Relaxed point defects in InAl9Mg5Te20 (I-4)

Each is one defect in a periodic cell, named by the atoms that it adds and removes. Nearby atoms may have rearranged, and its site needn't be the most stable one. Unless it was free, the lattice is the bulk crystal's, which may come from another functional.

In in place of one Te atom (Al18In3Mg10Te39, charge -1), relaxed in r2SCAN+rVV10:
70
Lattice="0 0 11.8744 13.8342 0 0 0 13.8342 0" pbc="T T T"
Al 8.34 2.736 0.002
Al 5.555 11.151 -0.001
Te 10.462 3.536 1.343
Te 4.835 6.378 1.297
Te 8.98 7.478 1.343
Te 13.152 9.235 1.337
Te 3.372 10.413 1.293
Te 6.221 1.953 1.352
Te 0.636 4.756 1.401
Te 7.662 11.921 1.379
Te 2.247 0.95 1.506
Te 11.571 13.07 1.541
Al 4.1 8.382 2.837
Mg 5.492 4.162 2.905
Al 9.698 5.488 2.909
Mg 13.804 7.004 2.925
Mg 8.36 9.703 2.911
Al 6.934 0.026 3.001
Al 12.386 11.128 3.03
Mg 2.773 12.558 3.036
Mg 11.071 1.423 3.103
Al 1.431 2.841 3.055
Te 6.079 9.143 4.386
Te 7.75 4.682 4.465
Te 11.613 6.251 4.53
Te 2.215 7.595 4.484
Te 10.474 10.292 4.637
Te 0.577 11.784 4.596
Te 4.999 13.146 4.619
Te 8.848 0.733 4.665
Te 13.306 2.07 4.65
Te 3.392 3.578 4.653
Al 12.457 4.181 5.95
In 6.888 6.928 5.896
Al 1.446 9.678 5.917
Al 4.176 1.423 5.973
Al 9.679 12.427 5.964
Te 13.115 8.718 7.103
Te 3.649 10.432 7.136
Te 2.144 0.497 7.339
Te 6.283 2.25 7.337
Te 10.353 3.341 7.298
Te 0.745 4.935 7.307
Te 7.557 11.608 7.304
Te 11.79 13.181 7.341
Te 4.693 6.088 7.412
Te 9.105 7.755 7.403
Mg 12.219 10.755 8.8
Mg 6.999 0.017 8.876
Al 11.146 1.39 8.908
Mg 1.369 2.683 8.881
Mg 9.692 5.499 8.95
Al -0.001 6.911 8.858
Mg 4.099 8.352 8.907
Al 2.901 12.28 8.939
Al 5.51 4.147 8.975
Al 8.222 9.67 8.965
In 0.666 11.477 10.104
Te 9.169 0.66 10.491
Te 13.04 2.147 10.505
Te 3.523 3.438 10.539
Te 11.892 6.241 10.512
Te 1.896 7.704 10.502
Te 4.831 13.229 10.478
Te 7.497 4.861 10.554
Te 6.262 8.969 10.559
Te 10.131 10.443 10.572
Al 2.704 5.564 11.858
Al 11.061 8.347 11.861
In 0.126 13.562 11.868

In in place of one Te atom (Al18In3Mg10Te39, charge -3), relaxed in r2SCAN+rVV10:
70
Lattice="0 0 11.8744 13.8342 0 0 0 13.8342 0" pbc="T T T"
Al 8.273 2.787 0.022
Al 2.755 5.501 0
Al 5.55 11.078 0.011
Al 11.246 7.906 0.11
Te 1.979 0.8 1.288
Te 4.885 6.325 1.345
Te 3.413 10.301 1.325
Te 7.678 11.885 1.34
Te 6.182 1.899 1.363
Te 10.342 3.594 1.431
Te 0.696 4.785 1.478
Te 8.953 7.539 1.485
Te 13.173 9.15 1.526
Te 11.596 12.954 1.48
Al 1.388 2.683 2.929
Mg 5.496 4.106 2.925
Al 4.17 8.345 2.883
Mg 2.712 12.547 2.898
Mg 11.041 1.332 2.979
Al 9.619 5.549 3.018
Mg 8.426 9.765 3.032
Al 6.922 13.791 2.99
Mg 0.019 6.975 3.065
Al 12.443 11.134 3.081
Te 6.08 9.199 4.446
Te 7.674 4.688 4.545
Te 8.835 0.692 4.63
Te 13.243 2.033 4.551
Te 3.358 3.415 4.558
Te 11.609 6.255 4.586
Te 2.298 7.611 4.553
Te 0.637 11.845 4.632
Te 4.931 13.094 4.571
Te 10.54 10.369 4.765
Al 12.449 4.145 5.919
In 6.826 6.964 5.945
Al 1.491 9.719 5.927
Al 4.117 1.343 5.984
Al 9.77 12.513 6.078
Te 10.243 3.262 7.066
Te 0.834 4.947 7.058
Te 13.26 8.814 7.215
Te 3.66 10.481 7.229
Te 2.041 0.563 7.421
Te 6.212 2.181 7.36
Te 4.622 6.07 7.427
Te 9.08 7.708 7.38
Te 7.678 11.635 7.428
Te 11.842 13.328 7.52
Mg 9.532 5.344 8.829
Mg 1.214 2.871 8.882
Al 13.824 6.757 8.861
Mg 12.589 10.935 8.913
Al 2.777 12.306 8.906
Mg 6.982 0.015 8.982
Al 11.154 1.671 8.952
Al 5.386 4.092 8.983
Mg 4.145 8.345 8.986
Al 8.435 9.651 9.021
In 11.737 5.983 10.225
Te 12.757 3.129 10.439
Te 9.204 0.755 10.521
Te 7.36 4.845 10.521
Te 1.978 7.564 10.506
Te 6.388 8.969 10.548
Te 1.016 11.286 10.455
Te 4.74 13.152 10.492
Te 3.445 3.32 10.556
Te 10.454 10.16 10.581
In 13.506 0.09 11.204

In in place of one Te atom (Al18In3Mg10Te39, charge +2, atomic moments summing to 0.5 μB), relaxed in r2SCAN+rVV10:
70
Lattice="0 0 11.8744 13.8342 0 0 0 13.8342 0" pbc="T T T"
Al 2.729 5.559 0.045
In 0.005 13.572 0.104
Te 6.165 1.954 1.326
Te 10.446 3.562 1.303
Te 4.867 6.374 1.321
Te 9.014 7.515 1.339
Te 13.207 9.237 1.309
Te 2.221 0.889 1.439
Te 0.618 4.73 1.356
Te 3.436 10.446 1.386
Te 7.658 11.937 1.371
Te 11.505 12.985 1.52
Mg 5.507 4.141 2.939
Al 9.716 5.512 2.908
Mg 13.808 6.939 2.917
Al 4.081 8.285 2.907
Mg 8.312 9.704 2.924
Al 6.897 0.05 2.976
Mg 11.051 1.456 3.038
Al 1.377 2.815 3.016
Al 12.38 11.086 3.053
Mg 2.76 12.608 3.117
Te 6.025 9.173 4.424
Te 7.773 4.695 4.466
Te 11.624 6.296 4.547
Te 2.173 7.546 4.526
Te 8.83 0.773 4.6
Te 13.269 2.07 4.619
Te 3.344 3.497 4.622
Te 0.548 11.8 4.606
Te 5.008 13.116 4.644
Te 10.454 10.288 4.651
Al 12.441 4.196 5.942
In 6.901 6.932 5.894
Al 1.426 9.678 5.867
Al 9.632 12.474 5.893
Al 4.148 1.376 5.984
Te 3.61 10.373 7.181
Te 11.771 13.316 7.222
Te 6.241 2.23 7.329
Te 10.329 3.378 7.299
Te 0.74 4.947 7.309
Te 4.68 6.047 7.35
Te 13.209 8.833 7.284
Te 7.56 11.634 7.313
Te 2.04 0.446 7.355
Te 9.116 7.779 7.402
Mg 11.851 10.881 8.438
Al 2.999 12.293 8.795
Mg 6.935 0.032 8.88
Al 11.033 1.406 8.894
Mg 1.374 2.714 8.896
Al 13.828 6.876 8.913
Mg 4.209 8.257 8.916
Al 5.507 4.151 8.961
Mg 9.67 5.525 8.957
Al 8.269 9.704 8.954
Te 9.106 0.651 10.509
Te 13.04 1.991 10.471
Te 3.513 3.467 10.535
Te 7.47 4.884 10.546
Te 11.897 6.199 10.536
Te 1.949 7.715 10.49
Te 4.696 13.231 10.529
Te 6.327 8.981 10.572
Te 10.222 10.482 10.573
In 1.407 10.961 11.064
Al 11.09 8.329 11.832
Al 8.298 2.762 11.872
Al 5.596 11.146 11.856

In in place of one Te atom (Al18In3Mg10Te39, charge -2, atomic moments summing to 0.4 μB), relaxed in r2SCAN+rVV10:
70
Lattice="0 0 11.8744 13.8342 0 0 0 13.8342 0" pbc="T T T"
Al 8.339 2.742 0
Al 11.075 8.349 0
Te 10.457 3.54 1.349
Te 4.821 6.382 1.29
Te 8.974 7.484 1.343
Te 3.322 10.388 1.271
Te 7.612 11.931 1.347
Te 6.218 1.972 1.351
Te 0.64 4.736 1.398
Te 13.137 9.159 1.421
Te 2.205 0.93 1.468
Te 11.61 13.047 1.492
Al 4.094 8.394 2.839
Mg 5.491 4.188 2.903
Al 9.699 5.5 2.918
Mg 8.34 9.727 2.892
Al 6.915 0.029 2.988
Al 1.439 2.812 3.032
Mg 13.814 6.946 2.974
Al 12.38 11.129 3.02
Mg 2.747 12.561 2.996
Mg 11.088 1.38 3.059
Te 6.08 9.147 4.389
Te 7.744 4.707 4.469
Te 2.222 7.593 4.504
Te 8.856 0.716 4.632
Te 13.294 2.079 4.632
Te 3.382 3.597 4.635
Te 11.607 6.257 4.561
Te 10.457 10.304 4.625
Te 0.568 11.785 4.586
Te 4.975 13.158 4.599
In 6.909 6.958 5.923
Al 1.44 9.686 5.92
Al 4.157 1.443 5.959
Al 12.45 4.177 5.955
Al 9.681 12.431 5.975
Te 3.611 10.479 7.138
Te 13.108 8.804 7.153
Te 2.127 0.532 7.315
Te 6.289 2.257 7.307
Te 10.336 3.355 7.292
Te 0.73 4.97 7.306
Te 7.561 11.621 7.316
Te 11.786 13.206 7.344
Te 4.7 6.112 7.426
Te 9.127 7.775 7.437
Mg 6.977 0.034 8.879
Al 11.142 1.412 8.901
Mg 1.355 2.701 8.866
Al 13.825 6.953 8.863
Mg 4.084 8.401 8.902
Mg 12.423 10.915 8.933
Al 5.507 4.143 8.958
Mg 9.704 5.508 8.965
Al 8.262 9.706 8.989
Al 2.731 12.295 8.979
In 0.9 11.026 10.404
Te 4.79 13.243 10.428
Te 9.165 0.666 10.487
Te 13.028 2.164 10.493
Te 3.546 3.373 10.524
Te 7.492 4.863 10.545
Te 11.904 6.239 10.526
Te 1.916 7.652 10.519
Te 6.265 9.006 10.548
Te 10.197 10.458 10.573
In 0.167 13.442 11.631
Al 2.716 5.501 11.836
Al 5.491 11.181 11.841

In in place of one Mg atom (Al18In3Mg9Te40, charge -1), relaxed in r2SCAN+rVV10:
70
Lattice="0 0 11.8744 13.8342 0 0 0 13.8342 0" pbc="T T T"
Al 8.36 2.717 0.012
Al 11.032 8.327 0.036
Al 5.507 11.059 0.004
Al 2.727 5.503 0.072
Te 10.473 3.534 1.34
Te 8.893 7.503 1.334
Te 3.379 10.273 1.347
Te 7.654 11.852 1.309
Te 6.256 1.88 1.355
Te 0.613 4.715 1.433
Te 4.828 6.393 1.394
Te 13.141 9.113 1.4
Te 11.626 13.033 1.434
Te 2.155 0.837 1.495
Mg 5.486 4.109 2.861
Al 9.631 5.5 2.877
Mg 11.064 1.387 3.049
Al 1.35 2.776 3.043
Mg 13.787 6.915 3.018
Al 4.114 8.35 2.979
Mg 8.283 9.688 2.953
Al 12.416 11.077 2.987
Mg 2.757 12.432 3.011
Al 6.959 13.774 2.964
Te 7.71 4.664 4.454
Te 11.506 6.292 4.516
Te 6.064 9.139 4.54
Te 8.842 0.707 4.617
Te 3.386 3.409 4.576
Te 2.183 7.561 4.586
Te 10.455 10.338 4.589
Te 0.552 11.764 4.585
Te 5.01 13.031 4.557
Te 13.225 2.09 4.671
Al 12.257 4.205 5.924
Al 4.138 1.245 5.959
In 6.927 6.889 5.977
Al 1.371 9.663 5.958
Al 9.661 12.437 5.97
Te 1.996 0.36 7.197
Te 0.447 5.154 7.222
Te 10.179 3.359 7.281
Te 13.064 8.956 7.317
Te 3.518 10.38 7.305
Te 7.561 11.614 7.341
Te 11.757 13.297 7.284
Te 6.205 2.149 7.386
Te 9.175 7.762 7.411
Te 4.715 5.993 7.457
In 2.623 3.28 7.965
Al 11.123 1.483 8.887
Al 13.736 7.003 8.942
Mg 12.448 11.148 8.904
Al 2.769 12.359 8.862
Mg 9.711 5.52 8.981
Mg 4.116 8.239 8.976
Al 8.322 9.693 8.964
Mg 6.952 13.808 8.964
Al 5.485 4.061 9.102
Te 13.229 2.295 10.124
Te 9.195 0.652 10.497
Te 1.909 7.593 10.545
Te 6.335 8.951 10.526
Te 10.274 10.448 10.55
Te 0.844 11.606 10.483
Te 4.697 13.142 10.493
Te 7.528 4.839 10.575
Te 11.871 6.212 10.602
Te 3.66 3.34 10.868
In 13.797 0.142 11.746

In in place of one Mg atom (Al36In5Mg19Te80, charge +1), relaxed in r2SCAN+rVV10:
140
Lattice="0 13.8342 -11.8744 13.8342 0 -11.8744 -13.8342 0 -11.8744" pbc="T T T"
Te 0.579 11.77 -31.02
Al 1.398 9.652 -29.684
Al -4.178 12.429 -29.688
Te 3.53 10.479 -28.361
Te -2.045 13.258 -28.358
Te -0.721 8.846 -28.347
Te -6.264 11.623 -28.298
Mg -1.408 11.042 -26.769
Al 0.002 6.912 -26.715
Mg 4.139 8.314 -26.659
Al -5.506 9.702 -26.666
Al 2.806 12.396 -26.726
Mg 6.931 13.822 -26.718
Te 0.835 11.606 -25.21
Te -1.934 6.196 -25.084
Te 1.933 7.634 -25.081
Te 6.351 8.975 -25.082
Te -3.549 10.446 -25.073
Te -9.127 13.187 -25.131
Te 4.713 13.198 -25.121
Al -8.318 11.092 -23.756
Al 2.744 5.512 -23.745
Al -2.744 8.315 -23.747
Al 5.52 11.086 -23.744
In 0.024 13.795 -23.691
Te -3.388 3.546 -22.419
Te 0.644 4.703 -22.369
Te 4.86 6.35 -22.416
Te -4.857 7.48 -22.409
Te 8.968 7.481 -22.413
Te -0.654 9.135 -22.367
Te -10.443 10.286 -22.419
Te 3.389 10.291 -22.41
Te -6.202 11.905 -22.409
Te 7.639 11.905 -22.415
Te 2.241 0.844 -22.293
Te -2.243 12.99 -22.287
Te 11.603 12.989 -22.286
Mg 5.53 4.142 -20.844
Al -4.129 5.505 -20.831
Mg 0.002 6.921 -20.794
Al -9.707 8.324 -20.832
Al 4.138 8.323 -20.832
Mg -5.523 9.695 -20.835
Mg 8.313 9.696 -20.833
Mg -2.784 1.392 -20.731
Al 1.415 2.785 -20.749
Al -1.406 11.047 -20.725
Al 12.423 11.052 -20.727
Mg -11.055 12.436 -20.737
Mg 2.783 12.433 -20.711
Te -6.067 4.688 -19.27
Te 7.766 4.682 -19.277
Te -7.766 9.145 -19.277
Te 6.069 9.155 -19.269
Te -0.552 2.043 -19.156
Te 3.366 3.545 -19.151
Te -2.203 6.275 -19.191
Te -11.616 7.564 -19.191
Te 2.206 7.573 -19.2
Te -4.985 0.721 -19.145
Te -3.372 10.309 -19.147
Te 10.465 10.303 -19.141
Te 0.564 11.777 -19.139
Te -8.859 13.109 -19.139
Te 4.989 13.119 -19.143
Al -1.425 4.15 -17.86
Al 4.201 1.426 -17.849
In -6.92 6.917 -17.806
In 6.928 6.923 -17.821
Al 1.406 9.665 -17.81
Al -4.172 12.431 -17.802
Te 2.063 0.542 -16.496
Te -3.516 3.38 -16.472
Te 10.306 3.372 -16.475
Te -13.114 4.983 -16.477
Te 0.713 5.015 -16.499
Te -0.722 8.83 -16.488
Te 3.53 10.463 -16.475
Te -2.054 13.263 -16.476
Te -7.564 2.215 -16.426
Te 6.262 2.206 -16.425
Te 4.673 6.081 -16.357
Te -4.683 7.769 -16.357
Te -6.268 11.612 -16.431
Te -9.155 6.074 -16.348
Te 9.151 7.761 -16.349
Al -2.807 1.388 -14.927
Al 11.056 1.409 -14.894
Mg -12.438 2.778 -14.896
In 1.387 2.78 -14.898
Mg -1.392 11.052 -14.895
Al 2.786 12.428 -14.891
Mg -6.914 0.002 -14.842
Al -8.328 4.132 -14.792
Al 5.536 4.153 -14.828
Mg -4.152 5.535 -14.79
Mg 9.693 5.521 -14.786
Al -0.02 6.947 -14.803
Mg 4.15 8.324 -14.783
Al -5.506 9.701 -14.789
Te 9.135 0.647 -13.261
Te -0.867 2.224 -13.302
Te 12.99 2.237 -13.332
Te 0.848 11.602 -13.333
Te -4.683 0.649 -13.249
Te -10.287 3.389 -13.207
Te 3.566 3.39 -13.191
Te -6.351 4.862 -13.209
Te 7.466 4.863 -13.196
Te -1.943 6.188 -13.2
Te 1.942 7.628 -13.207
Te 6.358 8.973 -13.203
Te -3.542 10.441 -13.205
Al -5.524 2.746 -11.881
Al 8.324 2.738 -11.882
Al -2.748 8.322 -11.859
Al 2.718 5.536 -11.828
Te -7.64 1.928 -10.542
Te 6.2 1.943 -10.539
Te -3.394 3.53 -10.54
Te 0.634 4.691 -10.477
Te 4.864 6.339 -10.544
Te -0.649 9.131 -10.485
Te 2.247 0.857 -10.401
Al -4.127 5.51 -8.958
Al -6.918 0.003 -8.904
Al 6.916 -0.001 -8.906
Mg 5.524 4.138 -8.946
Mg -0.003 6.924 -8.893
Mg -2.777 1.393 -8.837
Al 1.408 2.784 -8.83
Te -4.986 0.715 -7.269
Te -0.567 2.049 -7.26
Te 3.375 3.53 -7.26
Te -2.215 6.262 -7.318
Al 4.174 1.4 -5.925
Al -1.4 4.172 -5.936
Te 2.055 0.566 -4.601
In 0 0.003 -0.001

Al in place of one Mg atom (Al37In4Mg19Te80, charge +1), relaxed in r2SCAN+rVV10:
140
Lattice="0 13.8342 -11.8744 13.8342 0 -11.8744 -13.8342 0 -11.8744" pbc="T T T"
Te 0.573 11.786 -31.018
Al 1.395 9.667 -29.689
Al -4.18 12.432 -29.693
Te -2.046 13.259 -28.363
Te -0.717 8.849 -28.347
Te 3.507 10.52 -28.349
Te -6.261 11.627 -28.296
Mg -1.415 11.044 -26.768
Al -0.008 6.909 -26.715
Mg 4.128 8.336 -26.664
Al -5.509 9.701 -26.665
Al 2.777 12.443 -26.716
Mg 6.924 13.819 -26.72
Te 0.833 11.595 -25.203
Te -1.948 6.195 -25.085
Te 1.922 7.641 -25.088
Te 6.345 8.982 -25.086
Te -3.554 10.443 -25.071
Te -9.116 13.185 -25.139
Te 4.708 13.196 -25.116
Al 2.74 5.519 -23.755
Al -8.316 11.094 -23.754
Al -2.749 8.313 -23.742
Al 5.516 11.086 -23.737
In 0.048 13.813 -23.7
Te -3.392 3.545 -22.422
Te 0.642 4.705 -22.38
Te 4.854 6.356 -22.423
Te -4.856 7.474 -22.398
Te 8.969 7.479 -22.415
Te -0.652 9.133 -22.369
Te -10.446 10.285 -22.426
Te 3.382 10.289 -22.408
Te -6.206 11.911 -22.4
Te 7.638 11.907 -22.414
Te 2.243 0.839 -22.303
Te -2.225 13.007 -22.295
Te 11.6 12.982 -22.296
Mg 5.533 4.147 -20.857
Al 1.411 2.783 -20.761
Al -4.125 5.497 -20.821
Mg 0.006 6.918 -20.795
Al -9.715 8.319 -20.841
Al 4.133 8.32 -20.83
Mg -5.525 9.696 -20.834
Mg 8.312 9.696 -20.835
Mg -2.791 1.385 -20.743
Al -1.406 11.05 -20.732
Al 12.422 11.057 -20.724
Mg -11.059 12.434 -20.739
Mg 2.787 12.428 -20.701
Te -6.065 4.682 -19.26
Te 7.767 4.675 -19.28
Te -7.775 9.143 -19.287
Te 6.067 9.155 -19.272
Te -4.99 0.725 -19.15
Te -0.556 2.028 -19.172
Te 3.363 3.557 -19.17
Te -2.183 6.242 -19.18
Te -11.619 7.569 -19.187
Te 2.209 7.558 -19.195
Te -3.369 10.309 -19.151
Te 10.463 10.304 -19.141
Te 0.562 11.771 -19.138
Te -8.884 13.143 -19.122
Te 4.991 13.119 -19.134
Al 4.176 1.461 -17.827
Al -1.404 4.119 -17.84
In -6.924 6.92 -17.809
In 6.926 6.919 -17.827
Al 1.407 9.652 -17.816
Al -4.173 12.429 -17.804
Te -3.524 3.378 -16.482
Te 10.299 3.364 -16.472
Te -13.116 4.984 -16.478
Te -0.702 8.786 -16.48
Te 3.525 10.456 -16.474
Te -2.057 13.251 -16.47
Te 2.029 0.679 -16.404
Te -7.563 2.222 -16.418
Te 6.269 2.209 -16.433
Te 0.747 4.879 -16.413
Te 4.672 6.082 -16.365
Te -4.683 7.768 -16.358
Te -6.271 11.612 -16.435
Te -9.158 6.086 -16.347
Te 9.147 7.756 -16.344
Al -2.767 1.41 -14.938
Al 11.055 1.402 -14.894
Mg -12.44 2.778 -14.898
Al 1.38 2.78 -14.89
Mg -1.387 11.027 -14.904
Al 2.791 12.429 -14.893
Mg -6.891 0.01 -14.836
Al -8.336 4.14 -14.791
Al 5.49 4.132 -14.84
Mg -4.149 5.535 -14.79
Mg 9.67 5.511 -14.781
Al 0.002 6.899 -14.796
Mg 4.152 8.319 -14.78
Al -5.507 9.702 -14.791
Te -0.738 2.237 -13.39
Te -4.641 0.665 -13.255
Te 9.127 0.653 -13.262
Te 12.988 2.235 -13.335
Te 3.431 3.368 -13.284
Te 0.852 11.594 -13.342
Te -10.292 3.389 -13.206
Te 7.424 4.841 -13.207
Te -6.35 4.856 -13.211
Te -1.941 6.186 -13.194
Te 1.935 7.636 -13.2
Te 6.358 8.972 -13.198
Te -3.537 10.436 -13.209
Al -5.51 2.746 -11.878
Al 8.31 2.738 -11.877
Al -2.745 8.322 -11.854
In -0.002 13.83 -11.884
Al 2.686 5.519 -11.846
Te 4.833 6.317 -10.554
Te -7.636 1.927 -10.548
Te 6.186 1.939 -10.542
Te -3.381 3.533 -10.544
Te 0.619 4.693 -10.465
Te -0.646 9.133 -10.479
Te 2.262 0.857 -10.384
Al -4.124 5.507 -8.96
Al -6.929 0.008 -8.893
Al 6.907 0 -8.907
Mg 5.527 4.134 -8.943
Mg -0.009 6.927 -8.883
Mg -2.786 1.397 -8.833
Al 1.407 2.786 -8.822
Te -4.995 0.717 -7.26
Te -0.573 2.05 -7.258
Te 3.378 3.533 -7.256
Te -2.22 6.261 -7.312
Al 4.177 1.402 -5.92
Al -1.406 4.171 -5.928
Te 2.056 0.565 -4.602

Mg in place of one In atom (Al36In3Mg21Te80, charge -1), relaxed in r2SCAN+rVV10:
140
Lattice="0 13.8342 -11.8744 13.8342 0 -11.8744 -13.8342 0 -11.8744" pbc="T T T"
Te 0.563 11.767 -31.034
Al 1.392 9.667 -29.702
Al -4.18 12.426 -29.688
Te 3.519 10.457 -28.354
Te -2.061 13.265 -28.353
Te -0.717 8.846 -28.346
Te -6.27 11.62 -28.298
Mg -1.4 11.054 -26.777
Al 2.789 12.427 -26.774
Al 0.001 6.908 -26.718
Mg 4.135 8.311 -26.663
Al -5.513 9.702 -26.664
Mg -6.929 13.832 -26.716
Te 0.845 11.604 -25.218
Te -1.929 6.195 -25.076
Te 1.931 7.634 -25.084
Te 6.351 8.98 -25.093
Te -3.547 10.444 -25.081
Te -9.133 13.172 -25.147
Te 4.707 13.18 -25.136
Al -8.327 11.097 -23.752
Al 2.735 5.506 -23.748
Al -2.742 8.316 -23.75
Al 5.519 11.091 -23.748
Te -3.388 3.53 -22.403
Te 0.66 4.701 -22.352
Te 4.856 6.346 -22.42
Te -4.853 7.483 -22.405
Te 8.975 7.487 -22.42
Te -0.653 9.127 -22.362
Te -10.447 10.301 -22.407
Te 3.389 10.286 -22.417
Te -6.2 11.903 -22.415
Te 7.64 11.906 -22.421
Te 2.219 0.847 -22.31
Te -2.231 12.99 -22.281
Te 11.619 12.99 -22.311
Mg 5.506 4.129 -20.838
Al -4.128 5.494 -20.831
Mg 0.001 6.905 -20.782
Al -9.705 8.339 -20.833
Al 4.131 8.319 -20.834
Mg -5.522 9.699 -20.836
Mg 8.328 9.705 -20.838
Al 12.392 11.09 -20.75
Al -6.927 13.832 -20.78
Mg -2.761 1.338 -20.744
Al 1.443 2.745 -20.749
Al -1.407 11.045 -20.725
Mg 2.78 12.433 -20.721
Mg -11.072 12.495 -20.748
Te -6.073 4.682 -19.271
Te 7.756 4.689 -19.287
Te 6.078 9.146 -19.286
Te -7.761 9.152 -19.272
Te -0.561 2.067 -19.156
Te -2.217 6.266 -19.195
Te -11.617 7.568 -19.197
Te 2.213 7.564 -19.2
Te 4.988 13.116 -19.152
Te -4.985 0.72 -19.137
Te 3.372 3.537 -19.128
Te -3.377 10.315 -19.144
Te 10.463 10.297 -19.129
Te 0.568 11.773 -19.146
Te -8.849 13.113 -19.137
Al 4.18 1.408 -17.813
Al -1.391 4.168 -17.826
In -6.917 6.917 -17.812
In 6.917 6.917 -17.812
Al 1.406 9.654 -17.81
Al -4.168 12.442 -17.796
Te 2.061 0.569 -16.478
Te -3.519 3.376 -16.481
Te 10.297 3.371 -16.497
Te -13.115 4.986 -16.487
Te 0.718 4.988 -16.471
Te -0.722 8.849 -16.485
Te 3.535 10.462 -16.495
Te -2.067 13.271 -16.466
Te -7.568 2.216 -16.429
Te 6.272 2.213 -16.423
Te -9.152 6.073 -16.353
Te -4.682 7.761 -16.352
Te -6.267 11.617 -16.427
Te 4.688 6.078 -16.338
Te 9.147 7.755 -16.338
Al -2.789 1.406 -14.9
Al 11.089 1.443 -14.875
Mg -12.496 2.762 -14.881
Mg 1.401 2.78 -14.902
Mg -1.341 11.073 -14.876
Al 2.743 12.392 -14.874
Mg 6.929 0.001 -14.841
Al -8.34 4.127 -14.793
Al 5.515 4.132 -14.79
Mg -4.136 5.521 -14.789
Mg 9.705 5.506 -14.786
Al -0.002 6.927 -14.844
Mg 4.129 8.328 -14.786
Al -5.495 9.706 -14.791
Te -4.707 0.653 -13.263
Te 9.134 0.662 -13.273
Te -0.845 2.23 -13.344
Te 12.988 2.219 -13.315
Te 0.845 11.618 -13.313
Te -10.304 3.388 -13.221
Te 3.549 3.389 -13.207
Te -6.352 4.852 -13.219
Te 7.487 4.856 -13.204
Te -1.932 6.201 -13.209
Te 1.928 7.64 -13.202
Te 6.348 8.977 -13.205
Te -3.533 10.448 -13.217
Mg -13.832 0.003 -11.875
In 0 0 -11.874
Al -5.519 2.742 -11.874
Al 8.328 2.736 -11.877
Al 2.743 5.519 -11.877
Al -2.738 8.328 -11.871
Te -7.64 1.928 -10.548
Te 6.201 1.931 -10.54
Te -3.39 3.548 -10.543
Te 0.654 4.706 -10.488
Te 4.854 6.351 -10.532
Te -0.662 9.133 -10.477
Te 2.23 0.844 -10.406
Mg 5.522 4.135 -8.961
Al -4.132 5.515 -8.961
Al 6.926 0.001 -8.905
Mg -0.001 6.928 -8.909
Mg -2.781 1.401 -8.847
Al 1.407 2.789 -8.85
Te -4.989 0.716 -7.278
Te -0.569 2.061 -7.271
Te 3.376 3.518 -7.269
Te -2.213 6.271 -7.327
Al 4.167 1.391 -5.922
Al -1.408 4.18 -5.937
Te 2.065 0.561 -4.593
